Relaxed structures from a DFT study of SiH3SiH adsorbed on Ni-terminated δ-Ni2Si(100) (axes b < a < c)

They can include metastable forms and reference structures, such as a clean host or a free molecule. Learned potentials proposed many of the starting structures, and made any amorphous part.

A slab (H4Ni48Si26), relaxed in rev-vdW-DF2 with the first 32 atoms held:
78
Lattice="10.2355 0 0 -0.551 10.2207 0 0 0 22.5" pbc="T T F"
Ni 0.311 1.679 6
Ni 7.85 4.234 6
Ni 5.154 6.789 6
Ni 2.457 9.344 6
Ni 4.737 0.949 6.646
Ni 2.041 3.504 6.646
Ni 9.58 6.059 6.646
Ni 6.883 8.614 6.646
Si 9.008 0.055 6.872
Si 6.311 2.61 6.872
Si 3.615 5.165 6.872
Si 0.918 7.72 6.872
Si 2.542 1.332 7.232
Si -0.155 3.887 7.232
Si 7.384 6.443 7.232
Si 4.687 8.998 7.232
Ni 8.507 2.226 7.459
Ni 5.81 4.782 7.459
Ni 3.114 7.337 7.459
Ni 0.417 9.892 7.459
Ni 6.777 0.401 8.104
Ni 4.081 2.956 8.104
Ni 1.384 5.511 8.104
Ni 8.923 8.067 8.104
Ni 0.762 2.154 8.508
Ni 8.3 4.709 8.508
Ni 5.604 7.264 8.508
Ni 2.907 9.819 8.508
Ni 9.268 0.329 9.154
Ni 6.571 2.884 9.154
Ni 3.874 5.439 9.154
Ni 1.178 7.994 9.154
Si 4.997 1.223 9.294
Si 2.295 3.79 9.33
Si 7.154 8.884 9.339
Si 9.84 6.335 9.354
Si 3.37 7.587 9.714
Si 8.745 2.467 9.786
Si 6.027 5.034 9.796
Si 0.652 10.135 9.775
Ni 2.77 1.587 9.908
Ni 0.093 4.144 9.934
Ni 7.615 6.695 9.937
Ni 4.936 9.244 9.913
Ni 7.21 0.813 10.564
Ni 4.47 3.408 10.562
Ni 1.882 6.041 10.604
Ni 9.365 8.56 10.566
Ni 7.867 4.257 11.041
Ni 2.464 9.262 11.023
Ni 0.332 1.654 11.066
Ni 5.067 6.796 11.105
Ni 4.653 0.873 11.486
Ni 2.03 3.527 11.565
Ni 9.52 5.998 11.572
Ni 6.876 8.599 11.578
Si 6.267 2.563 11.974
Si 2.423 1.397 12.196
Ni 8.477 2.182 12.246
Si 0.795 7.601 12.158
Si 4.713 8.908 12.199
Si -0.172 3.845 12.259
Ni 5.771 4.742 12.264
Si 3.539 5.093 12.305
Si 7.337 6.424 12.266
Si 8.398 10.186 12.308
Ni 0.442 9.842 12.409
Ni 3.073 7.338 12.625
Ni 6.635 0.416 12.94
Ni 1.309 5.47 12.926
Ni 8.884 7.996 12.917
Ni 4.099 2.805 12.95
Si 2.411 9.375 13.506
Si 4.72 0.913 14.149
H 2.724 7.719 14.108
H 6.448 0.787 14.435
H 4.487 2.64 14.441
H 4.55 0.726 15.63

A slab (H4Ni48Si26), relaxed in rev-vdW-DF2 with the first 32 atoms held:
78
Lattice="10.2355 0 0 -0.551 10.2207 0 0 0 22.5" pbc="T T F"
Ni 0.311 1.679 6
Ni 7.85 4.234 6
Ni 5.154 6.789 6
Ni 2.457 9.344 6
Ni 4.737 0.949 6.646
Ni 2.041 3.504 6.646
Ni 9.58 6.059 6.646
Ni 6.883 8.614 6.646
Si 9.008 0.055 6.872
Si 6.311 2.61 6.872
Si 3.615 5.165 6.872
Si 0.918 7.72 6.872
Si 2.542 1.332 7.232
Si -0.155 3.887 7.232
Si 7.384 6.443 7.232
Si 4.687 8.998 7.232
Ni 8.507 2.226 7.459
Ni 5.81 4.782 7.459
Ni 3.114 7.337 7.459
Ni 0.417 9.892 7.459
Ni 6.777 0.401 8.104
Ni 4.081 2.956 8.104
Ni 1.384 5.511 8.104
Ni 8.923 8.067 8.104
Ni 0.762 2.154 8.508
Ni 8.3 4.709 8.508
Ni 5.604 7.264 8.508
Ni 2.907 9.819 8.508
Ni 9.268 0.329 9.154
Ni 6.571 2.884 9.154
Ni 3.874 5.439 9.154
Ni 1.178 7.994 9.154
Si 4.988 1.214 9.281
Si 2.291 3.788 9.34
Si 7.152 8.878 9.331
Si 9.84 6.33 9.359
Si 6.055 5.048 9.72
Si 8.746 2.479 9.76
Si 3.348 7.576 9.793
Si 0.654 10.142 9.794
Ni 2.784 1.598 9.915
Ni 7.624 6.691 9.942
Ni 4.933 9.248 9.909
Ni 0.072 4.134 9.95
Ni 1.78 5.971 10.534
Ni 9.365 8.498 10.527
Ni 7.269 0.826 10.578
Ni 4.509 3.518 10.626
Ni 7.805 4.246 11.04
Ni 0.282 1.712 11.078
Ni 5.189 6.729 11.067
Ni 2.511 9.388 11.055
Ni 4.733 0.934 11.498
Ni 2.027 3.461 11.568
Ni 9.534 6.009 11.594
Ni 6.836 8.586 11.56
Si 6.271 2.583 11.851
Si 2.535 1.305 12.234
Si 3.555 5.093 12.209
Ni 3.078 7.305 12.22
Si 4.663 8.96 12.231
Ni 0.409 9.851 12.226
Si 8.407 10.195 12.168
Si -0.176 3.856 12.285
Si 7.357 6.428 12.266
Si 0.835 7.63 12.29
Ni 8.469 2.212 12.428
Ni 5.807 4.781 12.628
Ni 1.358 5.457 12.882
Ni 8.872 8.037 12.876
Ni 6.711 0.342 12.957
Ni 4.076 2.894 13.005
H 6.248 5.15 14.079
Si 7.177 2.142 14.261
H 6.504 0.62 14.535
H 3.899 2.801 14.555
Si 5.42 3.684 14.619
H 5.169 4.237 15.981

A slab (H4Ni48Si26), relaxed in rev-vdW-DF2 with the first 32 atoms held:
78
Lattice="10.2355 0 0 -0.551 10.2207 0 0 0 22.5" pbc="T T F"
Ni 0.311 1.679 6
Ni 7.85 4.234 6
Ni 5.154 6.789 6
Ni 2.457 9.344 6
Ni 4.737 0.949 6.646
Ni 2.041 3.504 6.646
Ni 9.58 6.059 6.646
Ni 6.883 8.614 6.646
Si 9.008 0.055 6.872
Si 6.311 2.61 6.872
Si 3.615 5.165 6.872
Si 0.918 7.72 6.872
Si 2.542 1.332 7.232
Si -0.155 3.887 7.232
Si 7.384 6.443 7.232
Si 4.687 8.998 7.232
Ni 8.507 2.226 7.459
Ni 5.81 4.782 7.459
Ni 3.114 7.337 7.459
Ni 0.417 9.892 7.459
Ni 6.777 0.401 8.104
Ni 4.081 2.956 8.104
Ni 1.384 5.511 8.104
Ni 8.923 8.067 8.104
Ni 0.762 2.154 8.508
Ni 8.3 4.709 8.508
Ni 5.604 7.264 8.508
Ni 2.907 9.819 8.508
Ni 9.268 0.329 9.154
Ni 6.571 2.884 9.154
Ni 3.874 5.439 9.154
Ni 1.178 7.994 9.154
Si 7.127 8.871 9.235
Si 4.976 1.236 9.361
Si 2.303 3.781 9.374
Si 9.853 6.313 9.361
Si 8.736 2.487 9.758
Si 6.04 5.017 9.798
Si 3.336 7.578 9.799
Si 0.664 10.134 9.758
Ni 7.63 6.682 9.896
Ni 4.913 9.256 9.896
Ni 2.77 1.583 9.97
Ni 0.083 4.128 9.97
Ni 4.495 3.406 10.544
Ni 1.811 5.949 10.544
Ni 7.124 0.938 10.584
Ni 9.441 8.442 10.584
Ni 0.351 1.72 11.019
Ni 7.894 4.246 11.054
Ni 5.155 6.79 11.08
Ni 2.467 9.389 11.054
Ni 6.813 8.541 11.425
Ni 4.752 0.908 11.616
Ni 2.03 3.492 11.611
Ni 9.538 6.071 11.616
Si 8.388 10.203 11.646
Si 7.356 6.416 12.216
Si 4.663 8.969 12.216
Si 2.568 1.31 12.312
Ni 8.54 2.192 12.311
Si 6.269 2.506 12.308
Si -0.178 3.912 12.312
Ni 5.796 4.728 12.252
Si 3.558 5.106 12.319
Ni 3.061 7.32 12.252
Si 0.817 7.672 12.308
Ni 0.38 9.923 12.311
Ni 4.071 2.927 12.913
Ni 1.355 5.5 12.913
Ni 6.9 0.24 12.957
Ni 8.755 8.18 12.957
Si 10.125 1.234 13.673
H 8.364 8.139 14.475
Si 8.027 9.82 14.48
H 6.33 10.072 14.476
H 0.679 2.068 14.646
H 8.007 9.799 15.982

A slab (H4Ni48Si26), relaxed in rev-vdW-DF2 with the first 32 atoms held:
78
Lattice="10.2355 0 0 -0.551 10.2207 0 0 0 22.5" pbc="T T F"
Ni 0.311 1.679 6
Ni 7.85 4.234 6
Ni 5.154 6.789 6
Ni 2.457 9.344 6
Ni 4.737 0.949 6.646
Ni 2.041 3.504 6.646
Ni 9.58 6.059 6.646
Ni 6.883 8.614 6.646
Si 9.008 0.055 6.872
Si 6.311 2.61 6.872
Si 3.615 5.165 6.872
Si 0.918 7.72 6.872
Si 2.542 1.332 7.232
Si -0.155 3.887 7.232
Si 7.384 6.443 7.232
Si 4.687 8.998 7.232
Ni 8.507 2.226 7.459
Ni 5.81 4.782 7.459
Ni 3.114 7.337 7.459
Ni 0.417 9.892 7.459
Ni 6.777 0.401 8.104
Ni 4.081 2.956 8.104
Ni 1.384 5.511 8.104
Ni 8.923 8.067 8.104
Ni 0.762 2.154 8.508
Ni 8.3 4.709 8.508
Ni 5.604 7.264 8.508
Ni 2.907 9.819 8.508
Ni 9.268 0.329 9.154
Ni 6.571 2.884 9.154
Ni 3.874 5.439 9.154
Ni 1.178 7.994 9.154
Si 9.843 6.33 9.333
Si 7.138 8.885 9.3
Si 4.99 1.226 9.354
Si 2.303 3.775 9.359
Si 0.667 10.155 9.711
Si 8.74 2.465 9.794
Si 6.042 5.024 9.79
Si 3.335 7.581 9.793
Ni 2.779 1.581 9.945
Ni 0.079 4.131 9.933
Ni 7.635 6.703 9.92
Ni 4.915 9.239 9.933
Ni 7.156 0.865 10.523
Ni 4.496 3.401 10.537
Ni 1.819 5.932 10.534
Ni 9.432 8.578 10.615
Ni 7.889 4.268 11.043
Ni 0.352 1.614 11.066
Ni 5.181 6.811 11.055
Ni 2.36 9.375 11.084
Ni 6.861 8.566 11.518
Ni 4.707 0.897 11.586
Ni 1.987 3.457 11.588
Ni 9.549 6.058 11.559
Si 8.984 0.027 12.019
Ni 8.464 2.204 12.231
Ni 5.774 4.734 12.232
Si 7.368 6.388 12.246
Ni 3.088 7.294 12.222
Si 0.863 7.663 12.164
Si 4.632 8.976 12.247
Si 2.509 1.292 12.27
Si 6.223 2.51 12.288
Si -0.192 3.872 12.262
Si 3.53 5.072 12.287
Ni 0.388 9.878 12.677
Ni 6.783 0.292 12.903
Ni 4.026 2.901 12.892
Ni 1.326 5.481 12.885
Ni 8.866 8.021 12.994
Si 7.01 8.725 13.983
H 0.706 10.209 14.201
Si 9.74 9.152 14.74
H 6.283 7.937 15.044
H 9.016 10.154 15.589
H 0.302 8.29 15.667

A slab (H4Ni48Si26), relaxed in rev-vdW-DF2 with the first 32 atoms held:
78
Lattice="10.2355 0 0 -0.551 10.2207 0 0 0 22.5" pbc="T T F"
Ni 0.311 1.679 6
Ni 7.85 4.234 6
Ni 5.154 6.789 6
Ni 2.457 9.344 6
Ni 4.737 0.949 6.646
Ni 2.041 3.504 6.646
Ni 9.58 6.059 6.646
Ni 6.883 8.614 6.646
Si 9.008 0.055 6.872
Si 6.311 2.61 6.872
Si 3.615 5.165 6.872
Si 0.918 7.72 6.872
Si 2.542 1.332 7.232
Si -0.155 3.887 7.232
Si 7.384 6.443 7.232
Si 4.687 8.998 7.232
Ni 8.507 2.226 7.459
Ni 5.81 4.782 7.459
Ni 3.114 7.337 7.459
Ni 0.417 9.892 7.459
Ni 6.777 0.401 8.104
Ni 4.081 2.956 8.104
Ni 1.384 5.511 8.104
Ni 8.923 8.067 8.104
Ni 0.762 2.154 8.508
Ni 8.3 4.709 8.508
Ni 5.604 7.264 8.508
Ni 2.907 9.819 8.508
Ni 9.268 0.329 9.154
Ni 6.571 2.884 9.154
Ni 3.874 5.439 9.154
Ni 1.178 7.994 9.154
Si 4.967 1.199 9.209
Si 2.28 3.788 9.387
Si 9.843 6.335 9.374
Si 7.163 8.867 9.373
Si 8.758 2.471 9.758
Si 6.048 5.051 9.754
Si 3.348 7.566 9.807
Si 0.632 10.142 9.809
Ni 2.759 1.585 9.926
Ni 4.939 9.231 9.88
Ni 0.083 4.14 9.974
Ni 7.631 6.694 9.973
Ni 1.801 5.959 10.55
Ni 7.312 0.75 10.604
Ni 4.417 3.508 10.555
Ni 9.354 8.509 10.555
Ni 7.909 4.298 10.993
Ni 0.256 1.74 11.111
Ni 5.219 6.753 11.095
Ni 2.452 9.341 11.082
Ni 4.7 0.884 11.398
Si 6.279 2.577 11.489
Ni 9.577 6.051 11.612
Ni 6.84 8.63 11.638
Ni 2.072 3.44 11.659
Si 4.655 8.973 12.176
Si 2.562 1.298 12.263
Si -0.162 3.872 12.318
Si 3.602 5.03 12.335
Si 7.375 6.429 12.322
Ni 3.112 7.268 12.251
Si 0.874 7.669 12.306
Ni 0.366 9.891 12.259
Si 8.889 0.038 12.351
Ni 8.38 2.285 12.401
Ni 5.864 4.679 12.393
Ni 1.378 5.473 12.91
Ni 8.895 8.056 12.91
Ni 6.533 0.631 13.049
Ni 4.361 2.711 12.989
Si 6.671 3.052 13.824
Si 4.744 1.037 14.514
H 6.247 0.225 14.55
H 3.263 10.09 14.666
H 7.005 3.258 15.277
H 4.923 1.606 15.895
